Relaxed structures from a DFT study of these cases:
- methanethiol adsorbed on amorphous Al2O3 with 7.2 OH per nm²
- the reaction MeSH → SMe* + H* (by S-H scission; MeSH = methanethiol) on amorphous Al2O3 with 7.2 OH per nm²
- the reaction OH* + MeSH → SMe* + H2O (MeSH = methanethiol) on amorphous Al2O3 with 7.2 OH per nm²

They can include metastable forms and reference structures, such as a clean host or a free molecule. Learned potentials proposed many of the starting structures, and made any amorphous part.

A slab (Al36CH18O61S), relaxed in r2SCAN+rVV10 with the first 52 atoms held:
117
Lattice="10.3634 0 0 -0.0736 10.699 0 0 0 30" pbc="T T F"
H 0.559 4.656 6
H 9.607 0.713 6.198
H 5.632 10.403 6.731
O 0.467 5.129 6.828
O 9.748 10.666 6.761
H 9.216 6.821 7.071
O 5.081 10.394 7.52
H 5.85 3.325 7.611
H 1.074 0.032 7.696
O 8.667 6.339 7.703
O 9.895 2.857 7.856
O 7.309 9.059 7.923
O 7.394 1.112 8.008
O 5.21 2.731 8.013
O 2.407 3.369 8.13
Al 9.449 4.684 8.081
Al 1.776 5.05 8.104
O 2.843 6.349 8.106
Al 8.641 10.293 8.097
O 1.708 0.529 8.281
Al 1.059 2.227 8.485
Al 5.694 1.061 8.626
O 7.882 4.029 8.639
O 9.609 8.793 8.656
Al 8.473 2.212 8.85
Al 5.698 9.097 8.78
Al 8.071 7.672 8.858
O 3.776 9.044 9.201
Al 3.864 3.176 9.336
O 0.419 4.942 9.326
O 9.387 0.712 9.424
Al 3.141 7.388 9.432
O 4.031 1.361 9.509
O 6.329 7.542 9.528
Al 2.936 10.63 9.5
O 5.972 10.427 9.972
Al 6.879 4.149 10.114
O 0.801 2.328 10.245
O 5.134 4.168 10.174
Al 10.305 8.272 10.16
O 1.593 7.613 10.329
O 9.011 7.104 10.36
O 7.605 2.534 10.503
O 2.728 4.054 10.619
Al 0.226 0.58 10.739
O 4.096 6.629 10.674
Al 0.954 4.024 10.782
O 1.936 10.629 10.955
O 7.274 5.504 11.122
Al 5.875 6.843 11.183
O 9.971 9.604 11.252
Al 4.009 4.947 11.604
Al 5.896 10.12 11.643
Al 8.886 5.94 11.719
O 10.045 4.544 11.953
Al 8.028 1.819 12.086
Al 1.992 7.264 12.078
O 9.751 1.324 12.213
O 6.376 8.447 12.199
O 4.393 10.53 12.5
O 6.889 0.563 12.578
O 2.478 5.646 12.564
O 5.233 5.974 12.614
O 0.265 7.42 12.652
Al 2.556 10.393 12.685
O 4.525 3.557 12.755
Al 10.098 9.123 12.897
O 2.742 8.529 13.058
O 7.678 3.124 13.196
O 2.313 1.425 13.327
O 8.599 5.932 13.54
O 0.886 10.222 13.531
Al 0.407 1.203 13.712
Al 3.504 2.587 13.827
Al 6.032 3.334 13.763
Al 9.614 4.356 13.815
Al 7.067 8.482 13.88
Al 5.353 0.231 14.037
O 8.815 8.635 13.963
Al 2.265 5.343 14.304
Al 5.144 6.13 14.314
O 0.282 2.91 14.356
Al 9.96 7.015 14.43
O 5.085 1.909 14.493
O 0.546 5.492 14.522
H 1.225 3.255 14.651
O 2.624 3.728 14.795
O 6.48 7.148 14.847
O 6.619 9.981 14.787
O 9.42 0.902 14.934
O 6.034 4.698 14.886
O 3.499 6.553 14.871
Al 2.86 8.321 14.927
O 3.89 9.98 14.908
O 0.997 8.035 15.151
Al 7.614 5.626 15.299
O 8.661 4.136 15.392
Al 8.045 10.649 15.636
Al 9.192 2.504 15.868
O 8.934 6.796 15.941
H 3.879 10.095 15.873
H 0.781 8.442 15.997
H 8.667 7.653 16.331
O 7.625 1.557 16.354
O 3.053 8.582 16.69
O 8.474 9.439 16.82
H 6.928 1.819 16.954
O 10.114 2.454 17.32
H 2.765 7.893 17.287
H 5.12 7.112 17.425
H 0.468 3.07 17.459
H 6.693 7.891 17.64
H 8.999 9.739 17.565
S 6.813 5.47 17.72
C 6.045 7.094 18
H 8.006 5.728 18.282
H 5.821 7.213 19.058

A slab (Al36CH18O61S), relaxed in r2SCAN+rVV10 with the first 52 atoms held:
117
Lattice="10.3634 0 0 -0.0736 10.699 0 0 0 30" pbc="T T F"
H 0.559 4.656 6
H 9.607 0.713 6.198
H 5.632 10.403 6.731
O 0.467 5.129 6.828
O 9.748 10.666 6.761
H 9.216 6.821 7.071
O 5.081 10.394 7.52
H 5.85 3.325 7.611
H 1.074 0.032 7.696
O 8.667 6.339 7.703
O 9.895 2.857 7.856
O 7.309 9.059 7.923
O 7.394 1.112 8.008
O 5.21 2.731 8.013
O 2.407 3.369 8.13
Al 9.449 4.684 8.081
Al 1.776 5.05 8.104
O 2.843 6.349 8.106
Al 8.641 10.293 8.097
O 1.708 0.529 8.281
Al 1.059 2.227 8.485
Al 5.694 1.061 8.626
O 7.882 4.029 8.639
O 9.609 8.793 8.656
Al 8.473 2.212 8.85
Al 5.698 9.097 8.78
Al 8.071 7.672 8.858
O 3.776 9.044 9.201
Al 3.864 3.176 9.336
O 0.419 4.942 9.326
O 9.387 0.712 9.424
Al 3.141 7.388 9.432
O 4.031 1.361 9.509
O 6.329 7.542 9.528
Al 2.936 10.63 9.5
O 5.972 10.427 9.972
Al 6.879 4.149 10.114
O 0.801 2.328 10.245
O 5.134 4.168 10.174
Al 10.305 8.272 10.16
O 1.593 7.613 10.329
O 9.011 7.104 10.36
O 7.605 2.534 10.503
O 2.728 4.054 10.619
Al 0.226 0.58 10.739
O 4.096 6.629 10.674
Al 0.954 4.024 10.782
O 1.936 10.629 10.955
O 7.274 5.504 11.122
Al 5.875 6.843 11.183
O 9.971 9.604 11.252
Al 4.009 4.947 11.604
Al 5.894 10.119 11.642
Al 8.886 5.941 11.72
O 10.045 4.546 11.953
Al 8.024 1.819 12.087
Al 1.989 7.264 12.078
O 9.749 1.326 12.211
O 6.376 8.446 12.201
O 4.393 10.53 12.498
O 6.887 0.562 12.579
O 2.476 5.645 12.561
O 5.235 5.973 12.615
O 0.262 7.418 12.652
Al 2.557 10.395 12.686
O 4.522 3.559 12.756
Al 10.098 9.122 12.897
O 2.738 8.53 13.057
O 7.668 3.125 13.193
O 2.312 1.428 13.327
O 8.597 5.931 13.541
O 0.884 10.223 13.532
Al 0.405 1.204 13.709
Al 3.503 2.588 13.829
Al 6.027 3.335 13.766
Al 9.62 4.358 13.813
Al 7.067 8.484 13.884
Al 5.357 0.233 14.034
O 8.816 8.632 13.966
O 0.288 2.913 14.347
Al 2.265 5.344 14.3
Al 5.142 6.134 14.314
Al 9.957 7.017 14.435
O 5.083 1.91 14.493
O 0.547 5.495 14.524
H 1.223 3.253 14.654
O 2.636 3.736 14.804
O 6.478 7.148 14.849
O 6.623 9.984 14.788
O 9.412 0.909 14.927
O 6.027 4.698 14.898
O 3.494 6.558 14.865
Al 2.855 8.326 14.925
O 3.891 9.982 14.903
O 0.991 8.039 15.153
Al 7.616 5.624 15.293
O 8.662 4.13 15.381
Al 8.051 10.643 15.643
Al 9.189 2.502 15.87
O 8.929 6.786 15.947
H 3.88 10.098 15.867
H 0.762 8.477 15.98
H 8.655 7.64 16.341
O 7.632 1.548 16.373
O 3.052 8.593 16.686
O 8.499 9.429 16.813
H 7.007 1.776 17.061
H 4.533 5.36 17.241
O 10.14 2.448 17.303
H 5.12 7.038 17.31
H 2.753 7.912 17.287
H 0.409 3.141 17.484
H 9 9.727 17.574
S 6.839 5.368 17.714
C 5.165 6.06 17.786
H 7.487 6.386 18.304
H 4.837 6.114 18.821

A slab (Al36CH18O61S), relaxed in r2SCAN+rVV10 with the first 52 atoms held:
117
Lattice="10.3634 0 0 -0.0736 10.699 0 0 0 30" pbc="T T F"
H 0.559 4.656 6
H 9.607 0.713 6.198
H 5.632 10.403 6.731
O 0.467 5.129 6.828
O 9.748 10.666 6.761
H 9.216 6.821 7.071
O 5.081 10.394 7.52
H 5.85 3.325 7.611
H 1.074 0.032 7.696
O 8.667 6.339 7.703
O 9.895 2.857 7.856
O 7.309 9.059 7.923
O 7.394 1.112 8.008
O 5.21 2.731 8.013
O 2.407 3.369 8.13
Al 9.449 4.684 8.081
Al 1.776 5.05 8.104
O 2.843 6.349 8.106
Al 8.641 10.293 8.097
O 1.708 0.529 8.281
Al 1.059 2.227 8.485
Al 5.694 1.061 8.626
O 7.882 4.029 8.639
O 9.609 8.793 8.656
Al 8.473 2.212 8.85
Al 5.698 9.097 8.78
Al 8.071 7.672 8.858
O 3.776 9.044 9.201
Al 3.864 3.176 9.336
O 0.419 4.942 9.326
O 9.387 0.712 9.424
Al 3.141 7.388 9.432
O 4.031 1.361 9.509
O 6.329 7.542 9.528
Al 2.936 10.63 9.5
O 5.972 10.427 9.972
Al 6.879 4.149 10.114
O 0.801 2.328 10.245
O 5.134 4.168 10.174
Al 10.305 8.272 10.16
O 1.593 7.613 10.329
O 9.011 7.104 10.36
O 7.605 2.534 10.503
O 2.728 4.054 10.619
Al 0.226 0.58 10.739
O 4.096 6.629 10.674
Al 0.954 4.024 10.782
O 1.936 10.629 10.955
O 7.274 5.504 11.122
Al 5.875 6.843 11.183
O 9.971 9.604 11.252
Al 4.009 4.947 11.604
Al 5.889 10.12 11.64
Al 8.893 5.934 11.7
O 10.054 4.548 11.951
Al 8.016 1.817 12.086
Al 1.988 7.269 12.086
O 9.743 1.324 12.214
O 6.377 8.446 12.188
O 4.389 10.531 12.495
O 6.889 0.554 12.572
O 2.477 5.65 12.569
O 5.233 5.972 12.622
O 0.263 7.419 12.663
Al 2.554 10.393 12.688
O 4.515 3.567 12.76
Al 10.096 9.121 12.898
O 2.729 8.534 13.072
O 7.636 3.125 13.178
O 2.316 1.419 13.335
O 8.612 5.925 13.513
O 0.876 10.226 13.535
Al 0.398 1.206 13.714
Al 3.498 2.589 13.828
Al 6.012 3.335 13.772
Al 9.673 4.358 13.809
Al 7.063 8.497 13.868
Al 5.351 0.231 14.037
O 8.816 8.621 13.969
O 0.312 2.921 14.31
Al 2.269 5.353 14.313
Al 5.124 6.14 14.327
O 5.077 1.911 14.485
O 0.549 5.512 14.538
Al 9.959 7.036 14.464
H 1.236 3.248 14.65
O 2.646 3.744 14.803
O 6.489 7.14 14.805
O 6.624 9.983 14.771
O 9.416 0.925 14.948
O 6.042 4.711 14.915
O 3.488 6.572 14.883
O 3.906 9.955 14.906
Al 2.851 8.341 14.953
Al 7.638 5.624 15.092
O 0.974 8.052 15.181
O 8.649 4.128 15.344
Al 8.05 10.633 15.643
Al 9.126 2.501 15.883
O 8.852 6.729 15.943
H 3.998 10.125 15.862
H 0.764 8.465 16.028
O 7.592 1.52 16.363
H 8.575 7.576 16.351
H 2.482 0.915 16.486
O 3.006 8.58 16.725
O 8.53 9.39 16.762
H 6.801 1.696 16.882
H 3.089 2.469 17.074
O 10.153 2.502 17.262
H 2.853 7.814 17.279
C 2.888 1.436 17.353
H 0.101 3.339 17.603
H 8.771 9.642 17.655
S 4.468 0.699 17.871
H 3.971 10.113 17.892
H 2.158 1.411 18.156

A slab (Al36CH18O61S), relaxed in r2SCAN+rVV10 with the first 52 atoms held:
117
Lattice="10.3634 0 0 -0.0736 10.699 0 0 0 30" pbc="T T F"
H 0.559 4.656 6
H 9.607 0.713 6.198
H 5.632 10.403 6.731
O 0.467 5.129 6.828
O 9.748 10.666 6.761
H 9.216 6.821 7.071
O 5.081 10.394 7.52
H 5.85 3.325 7.611
H 1.074 0.032 7.696
O 8.667 6.339 7.703
O 9.895 2.857 7.856
O 7.309 9.059 7.923
O 7.394 1.112 8.008
O 5.21 2.731 8.013
O 2.407 3.369 8.13
Al 9.449 4.684 8.081
Al 1.776 5.05 8.104
O 2.843 6.349 8.106
Al 8.641 10.293 8.097
O 1.708 0.529 8.281
Al 1.059 2.227 8.485
Al 5.694 1.061 8.626
O 7.882 4.029 8.639
O 9.609 8.793 8.656
Al 8.473 2.212 8.85
Al 5.698 9.097 8.78
Al 8.071 7.672 8.858
O 3.776 9.044 9.201
Al 3.864 3.176 9.336
O 0.419 4.942 9.326
O 9.387 0.712 9.424
Al 3.141 7.388 9.432
O 4.031 1.361 9.509
O 6.329 7.542 9.528
Al 2.936 10.63 9.5
O 5.972 10.427 9.972
Al 6.879 4.149 10.114
O 0.801 2.328 10.245
O 5.134 4.168 10.174
Al 10.305 8.272 10.16
O 1.593 7.613 10.329
O 9.011 7.104 10.36
O 7.605 2.534 10.503
O 2.728 4.054 10.619
Al 0.226 0.58 10.739
O 4.096 6.629 10.674
Al 0.954 4.024 10.782
O 1.936 10.629 10.955
O 7.274 5.504 11.122
Al 5.875 6.843 11.183
O 9.971 9.604 11.252
Al 4.009 4.947 11.604
Al 5.904 10.121 11.638
Al 8.888 5.928 11.701
O 10.067 4.561 11.96
Al 8.009 1.817 12.089
Al 1.987 7.278 12.078
O 9.728 1.313 12.206
O 6.372 8.443 12.184
O 4.396 10.544 12.462
O 6.907 0.539 12.58
O 2.46 5.646 12.556
O 5.237 5.968 12.615
O 0.286 7.46 12.701
Al 2.564 10.4 12.733
O 4.478 3.609 12.814
Al 10.085 9.161 12.905
O 2.766 8.51 13.062
O 7.595 3.115 13.179
O 2.267 1.477 13.258
O 8.627 5.949 13.509
O 0.888 10.241 13.54
Al 0.374 1.23 13.715
Al 3.478 2.56 13.792
Al 6 3.341 13.803
Al 9.7 4.366 13.832
Al 7.053 8.513 13.862
Al 5.283 0.233 14.034
O 8.803 8.651 13.973
Al 2.25 5.398 14.288
Al 5.136 6.141 14.317
O 0.191 2.892 14.367
O 5.033 1.916 14.491
Al 9.965 7.07 14.468
O 0.553 5.535 14.563
H 1.595 3.344 14.833
O 2.555 3.718 14.807
O 6.491 7.147 14.794
O 6.529 9.973 14.776
O 3.619 10.162 14.768
O 6.034 4.721 14.931
O 3.496 6.531 14.865
Al 2.868 8.361 14.926
O 9.411 0.835 14.96
Al 7.646 5.649 15.089
O 1.019 8.059 15.222
O 8.634 4.178 15.35
H 3.325 10.622 15.592
Al 7.971 10.658 15.64
Al 9.193 2.518 15.742
O 8.855 6.779 15.943
O 7.555 1.608 16.231
H 0.894 8.253 16.159
H 8.547 7.624 16.335
O 3.25 8.521 16.64
H 6.849 1.897 16.809
O 8.34 9.421 16.806
H 1.627 2.037 17.027
H 3.371 7.703 17.123
O 10.1 2.542 17.232
H 0.57 10.382 17.2
S 2.584 1.107 17.284
H 10.144 3.386 17.682
H 8.688 9.662 17.665
C 1.323 10.609 17.956
H 1.89 9.715 18.198
H 0.918 0.333 18.836

A slab (Al36CH18O61S), relaxed in r2SCAN+rVV10 with the first 52 atoms held:
117
Lattice="10.3634 0 0 -0.0736 10.699 0 0 0 30" pbc="T T F"
H 0.559 4.656 6
H 9.607 0.713 6.198
H 5.632 10.403 6.731
O 0.467 5.129 6.828
O 9.748 10.666 6.761
H 9.216 6.821 7.071
O 5.081 10.394 7.52
H 5.85 3.325 7.611
H 1.074 0.032 7.696
O 8.667 6.339 7.703
O 9.895 2.857 7.856
O 7.309 9.059 7.923
O 7.394 1.112 8.008
O 5.21 2.731 8.013
O 2.407 3.369 8.13
Al 9.449 4.684 8.081
Al 1.776 5.05 8.104
O 2.843 6.349 8.106
Al 8.641 10.293 8.097
O 1.708 0.529 8.281
Al 1.059 2.227 8.485
Al 5.694 1.061 8.626
O 7.882 4.029 8.639
O 9.609 8.793 8.656
Al 8.473 2.212 8.85
Al 5.698 9.097 8.78
Al 8.071 7.672 8.858
O 3.776 9.044 9.201
Al 3.864 3.176 9.336
O 0.419 4.942 9.326
O 9.387 0.712 9.424
Al 3.141 7.388 9.432
O 4.031 1.361 9.509
O 6.329 7.542 9.528
Al 2.936 10.63 9.5
O 5.972 10.427 9.972
Al 6.879 4.149 10.114
O 0.801 2.328 10.245
O 5.134 4.168 10.174
Al 10.305 8.272 10.16
O 1.593 7.613 10.329
O 9.011 7.104 10.36
O 7.605 2.534 10.503
O 2.728 4.054 10.619
Al 0.226 0.58 10.739
O 4.096 6.629 10.674
Al 0.954 4.024 10.782
O 1.936 10.629 10.955
O 7.274 5.504 11.122
Al 5.875 6.843 11.183
O 9.971 9.604 11.252
Al 4.009 4.947 11.604
Al 5.889 10.12 11.64
Al 8.893 5.934 11.7
O 10.054 4.548 11.951
Al 8.016 1.817 12.086
Al 1.988 7.269 12.086
O 9.743 1.324 12.214
O 6.376 8.445 12.188
O 4.389 10.531 12.495
O 6.89 0.554 12.572
O 2.476 5.65 12.569
O 5.233 5.972 12.622
O 0.263 7.418 12.662
Al 2.554 10.393 12.688
O 4.515 3.567 12.76
Al 10.096 9.121 12.898
O 2.729 8.534 13.072
O 7.636 3.124 13.178
O 2.316 1.419 13.336
O 8.611 5.924 13.513
O 0.875 10.226 13.536
Al 0.398 1.206 13.715
Al 3.498 2.589 13.829
Al 6.012 3.334 13.772
Al 9.672 4.358 13.809
Al 7.063 8.497 13.868
Al 5.35 0.23 14.037
O 8.816 8.62 13.969
O 0.311 2.92 14.311
Al 2.269 5.354 14.312
Al 5.123 6.14 14.327
O 5.076 1.91 14.485
O 0.549 5.512 14.537
Al 9.957 7.036 14.464
H 1.235 3.248 14.651
O 2.645 3.745 14.802
O 6.488 7.14 14.806
O 6.624 9.982 14.771
O 9.414 0.925 14.948
O 6.042 4.711 14.915
O 3.487 6.571 14.882
O 3.906 9.954 14.906
Al 2.85 8.34 14.953
Al 7.637 5.624 15.093
O 0.974 8.052 15.181
O 8.648 4.128 15.345
Al 8.048 10.633 15.643
Al 9.124 2.501 15.884
O 8.852 6.729 15.943
H 3.999 10.123 15.863
H 0.761 8.468 16.025
H 8.574 7.577 16.35
H 2.515 0.965 16.42
O 7.589 1.521 16.362
O 3.008 8.578 16.724
O 8.533 9.389 16.76
H 6.802 1.696 16.885
H 3.072 2.489 17.122
C 2.877 1.44 17.333
O 10.146 2.501 17.265
H 2.847 7.815 17.279
H 0.095 3.337 17.609
H 8.775 9.638 17.653
S 4.447 0.699 17.873
H 3.95 10.113 17.882
H 2.115 1.359 18.103

A slab (Al36CH18O61S), relaxed in r2SCAN+rVV10 with the first 52 atoms held:
117
Lattice="10.3634 0 0 -0.0736 10.699 0 0 0 30" pbc="T T F"
H 0.559 4.656 6
H 9.607 0.713 6.198
H 5.632 10.403 6.731
O 0.467 5.129 6.828
O 9.748 10.666 6.761
H 9.216 6.821 7.071
O 5.081 10.394 7.52
H 5.85 3.325 7.611
H 1.074 0.032 7.696
O 8.667 6.339 7.703
O 9.895 2.857 7.856
O 7.309 9.059 7.923
O 7.394 1.112 8.008
O 5.21 2.731 8.013
O 2.407 3.369 8.13
Al 9.449 4.684 8.081
Al 1.776 5.05 8.104
O 2.843 6.349 8.106
Al 8.641 10.293 8.097
O 1.708 0.529 8.281
Al 1.059 2.227 8.485
Al 5.694 1.061 8.626
O 7.882 4.029 8.639
O 9.609 8.793 8.656
Al 8.473 2.212 8.85
Al 5.698 9.097 8.78
Al 8.071 7.672 8.858
O 3.776 9.044 9.201
Al 3.864 3.176 9.336
O 0.419 4.942 9.326
O 9.387 0.712 9.424
Al 3.141 7.388 9.432
O 4.031 1.361 9.509
O 6.329 7.542 9.528
Al 2.936 10.63 9.5
O 5.972 10.427 9.972
Al 6.879 4.149 10.114
O 0.801 2.328 10.245
O 5.134 4.168 10.174
Al 10.305 8.272 10.16
O 1.593 7.613 10.329
O 9.011 7.104 10.36
O 7.605 2.534 10.503
O 2.728 4.054 10.619
Al 0.226 0.58 10.739
O 4.096 6.629 10.674
Al 0.954 4.024 10.782
O 1.936 10.629 10.955
O 7.274 5.504 11.122
Al 5.875 6.843 11.183
O 9.971 9.604 11.252
Al 4.009 4.947 11.604
Al 5.889 10.12 11.64
Al 8.893 5.934 11.7
O 10.054 4.549 11.951
Al 8.016 1.817 12.086
Al 1.988 7.269 12.086
O 9.743 1.324 12.214
O 6.376 8.446 12.188
O 4.389 10.531 12.495
O 6.89 0.554 12.572
O 2.477 5.65 12.57
O 5.233 5.972 12.622
O 0.264 7.419 12.663
Al 2.554 10.393 12.688
O 4.515 3.567 12.76
Al 10.096 9.121 12.898
O 2.73 8.534 13.071
O 7.636 3.125 13.178
O 2.316 1.419 13.335
O 8.612 5.925 13.513
O 0.876 10.226 13.535
Al 0.398 1.206 13.715
Al 3.498 2.589 13.828
Al 6.012 3.335 13.772
Al 9.672 4.358 13.809
Al 7.063 8.497 13.868
Al 5.349 0.23 14.038
O 8.816 8.621 13.969
O 0.311 2.92 14.31
Al 2.269 5.353 14.313
Al 5.124 6.14 14.327
O 5.077 1.91 14.484
O 0.549 5.511 14.538
Al 9.958 7.035 14.464
H 1.234 3.248 14.651
O 2.647 3.745 14.804
O 6.488 7.14 14.805
O 6.623 9.983 14.77
O 9.415 0.925 14.949
O 6.042 4.711 14.915
O 3.488 6.572 14.882
O 3.903 9.957 14.905
Al 2.851 8.341 14.953
Al 7.637 5.624 15.092
O 0.975 8.051 15.181
O 8.649 4.129 15.344
Al 8.048 10.633 15.643
Al 9.124 2.501 15.884
O 8.852 6.73 15.943
H 3.992 10.129 15.861
H 0.767 8.458 16.031
H 8.574 7.577 16.349
O 7.59 1.521 16.363
H 2.461 0.904 16.496
O 3.006 8.58 16.724
O 8.528 9.389 16.762
H 6.802 1.698 16.883
H 3.068 2.466 17.064
O 10.149 2.504 17.264
H 2.861 7.813 17.279
C 2.873 1.435 17.354
H 0.1 3.342 17.602
H 8.771 9.638 17.654
S 4.462 0.708 17.861
H 3.972 10.12 17.898
H 2.153 1.413 18.166

A slab (Al36CH16O60S), relaxed in r2SCAN+rVV10 with the first 52 atoms held:
114
Lattice="10.3634 0 0 -0.0736 10.699 0 0 0 30" pbc="T T F"
H 0.559 4.656 6
H 9.607 0.713 6.199
H 5.632 10.403 6.731
O 0.467 5.129 6.829
O 9.748 10.666 6.761
H 9.216 6.821 7.071
O 5.081 10.394 7.52
H 5.85 3.325 7.611
H 1.074 0.032 7.696
O 8.667 6.339 7.703
O 9.895 2.857 7.856
O 7.309 9.059 7.923
O 7.394 1.112 8.008
O 5.21 2.731 8.013
O 2.407 3.369 8.13
Al 9.449 4.684 8.081
Al 1.776 5.05 8.104
O 2.843 6.349 8.106
Al 8.641 10.293 8.097
O 1.708 0.529 8.281
Al 1.059 2.227 8.485
Al 5.694 1.061 8.626
O 7.882 4.029 8.639
O 9.609 8.793 8.656
Al 8.473 2.212 8.85
Al 5.698 9.097 8.78
Al 8.071 7.672 8.858
O 3.776 9.044 9.201
Al 3.864 3.176 9.336
O 0.419 4.942 9.326
O 9.387 0.712 9.424
Al 3.141 7.388 9.432
O 4.031 1.361 9.509
O 6.329 7.542 9.528
Al 2.936 10.63 9.5
O 5.972 10.427 9.972
Al 6.879 4.149 10.114
O 0.801 2.328 10.245
O 5.134 4.168 10.174
Al 10.305 8.272 10.16
O 1.593 7.613 10.329
O 9.011 7.104 10.36
O 7.605 2.534 10.503
O 2.728 4.054 10.619
Al 0.226 0.58 10.739
O 4.096 6.629 10.674
Al 0.954 4.024 10.781
O 1.936 10.629 10.955
O 7.274 5.504 11.122
Al 5.875 6.843 11.183
O 9.971 9.604 11.252
Al 4.009 4.947 11.604
Al 5.889 10.124 11.643
Al 8.892 5.934 11.7
O 10.052 4.545 11.951
Al 8.018 1.817 12.088
Al 1.986 7.267 12.083
O 9.747 1.33 12.211
O 6.372 8.448 12.19
O 4.389 10.531 12.503
O 6.895 0.552 12.574
O 2.474 5.649 12.566
O 5.234 5.971 12.621
O 0.262 7.421 12.661
Al 2.551 10.393 12.69
O 4.515 3.567 12.768
Al 10.091 9.124 12.898
O 2.731 8.531 13.066
O 7.638 3.123 13.184
O 2.305 1.426 13.319
O 8.608 5.925 13.511
O 0.876 10.223 13.535
Al 0.401 1.205 13.712
Al 3.492 2.585 13.827
Al 6.013 3.33 13.782
Al 9.668 4.356 13.804
Al 7.058 8.501 13.87
O 8.81 8.619 13.964
Al 5.334 0.228 14.052
O 0.298 2.913 14.347
Al 2.263 5.353 14.309
Al 5.125 6.137 14.326
O 5.069 1.909 14.494
O 0.543 5.51 14.525
Al 9.954 7.036 14.458
H 1.248 3.25 14.661
O 2.616 3.734 14.789
O 6.487 7.141 14.806
O 6.612 9.985 14.784
O 9.394 0.918 14.92
O 6.046 4.711 14.916
O 3.488 6.562 14.878
Al 2.842 8.33 14.937
O 3.869 9.994 14.908
Al 7.637 5.626 15.094
O 0.976 8.039 15.175
O 8.657 4.134 15.347
Al 8.042 10.64 15.647
Al 9.168 2.508 15.86
O 8.853 6.733 15.942
H 3.862 10.075 15.879
H 0.819 8.382 16.064
O 7.606 1.545 16.361
H 8.573 7.578 16.352
O 3.008 8.611 16.689
O 8.499 9.406 16.78
H 7.037 1.751 17.103
H 1.709 4.161 17.236
H 0.086 4.896 17.235
H 3.011 7.877 17.301
H 8.931 9.651 17.6
S 0.004 2.502 17.72
C 0.739 4.18 17.732
H 0.87 4.473 18.772

A slab (Al36CH16O60S), relaxed in r2SCAN+rVV10 with the first 52 atoms held:
114
Lattice="10.3634 0 0 -0.0736 10.699 0 0 0 30" pbc="T T F"
H 0.559 4.656 6
H 9.607 0.713 6.199
H 5.632 10.403 6.731
O 0.467 5.129 6.829
O 9.748 10.666 6.761
H 9.216 6.821 7.071
O 5.081 10.394 7.52
H 5.85 3.325 7.611
H 1.074 0.032 7.696
O 8.667 6.339 7.703
O 9.895 2.857 7.856
O 7.309 9.059 7.923
O 7.394 1.112 8.008
O 5.21 2.731 8.013
O 2.407 3.369 8.13
Al 9.449 4.684 8.081
Al 1.776 5.05 8.104
O 2.843 6.349 8.106
Al 8.641 10.293 8.097
O 1.708 0.529 8.281
Al 1.059 2.227 8.485
Al 5.694 1.061 8.626
O 7.882 4.029 8.639
O 9.609 8.793 8.656
Al 8.473 2.212 8.85
Al 5.698 9.097 8.78
Al 8.071 7.672 8.858
O 3.776 9.044 9.201
Al 3.864 3.176 9.336
O 0.419 4.942 9.326
O 9.387 0.712 9.424
Al 3.141 7.388 9.432
O 4.031 1.361 9.509
O 6.329 7.542 9.528
Al 2.936 10.63 9.5
O 5.972 10.427 9.972
Al 6.879 4.149 10.114
O 0.801 2.328 10.245
O 5.134 4.168 10.174
Al 10.305 8.272 10.16
O 1.593 7.613 10.329
O 9.011 7.104 10.36
O 7.605 2.534 10.503
O 2.728 4.054 10.619
Al 0.226 0.58 10.739
O 4.096 6.629 10.674
Al 0.954 4.024 10.781
O 1.936 10.629 10.955
O 7.274 5.504 11.122
Al 5.875 6.843 11.183
O 9.971 9.604 11.252
Al 4.009 4.947 11.604
Al 5.879 10.122 11.641
Al 8.893 5.929 11.705
O 10.068 4.555 11.956
Al 8.006 1.816 12.093
Al 1.991 7.277 12.08
O 9.728 1.315 12.2
O 6.367 8.452 12.193
O 4.38 10.545 12.5
O 6.873 0.553 12.584
O 2.477 5.651 12.565
O 5.235 5.974 12.62
O 0.281 7.435 12.67
Al 2.546 10.398 12.688
O 4.49 3.603 12.811
Al 10.099 9.139 12.902
O 2.748 8.53 13.068
O 7.604 3.117 13.18
O 2.297 1.444 13.296
O 8.626 5.929 13.514
O 0.89 10.24 13.525
Al 0.376 1.227 13.714
Al 3.506 2.547 13.797
Al 6.011 3.341 13.81
Al 9.705 4.351 13.828
Al 7.071 8.513 13.871
Al 5.356 0.231 14.042
O 8.82 8.614 13.958
Al 2.26 5.395 14.296
Al 5.144 6.153 14.323
O 0.213 2.89 14.358
O 5.058 1.911 14.496
O 0.561 5.527 14.549
Al 9.956 7.051 14.457
O 2.585 3.715 14.806
O 6.501 7.15 14.802
O 6.618 9.988 14.792
O 9.408 0.84 14.926
H 1.632 3.337 14.857
O 6.039 4.725 14.932
O 3.498 6.551 14.881
Al 2.853 8.345 14.939
O 3.879 10.004 14.906
Al 7.653 5.632 15.101
O 0.989 8.056 15.178
O 8.653 4.157 15.357
Al 8.03 10.653 15.685
Al 9.246 2.51 15.765
O 8.862 6.755 15.944
H 3.886 10.083 15.877
H 0.824 8.409 16.061
O 7.624 1.591 16.316
H 8.572 7.597 16.355
O 3.045 8.602 16.686
O 8.435 9.408 16.827
H 7.111 1.838 17.087
H 0.03 4.878 17.248
H 3.001 7.873 17.301
H 1.691 4.252 17.383
H 8.895 9.64 17.635
S 0.061 2.467 17.661
C 0.679 4.187 17.784
H 0.702 4.46 18.838
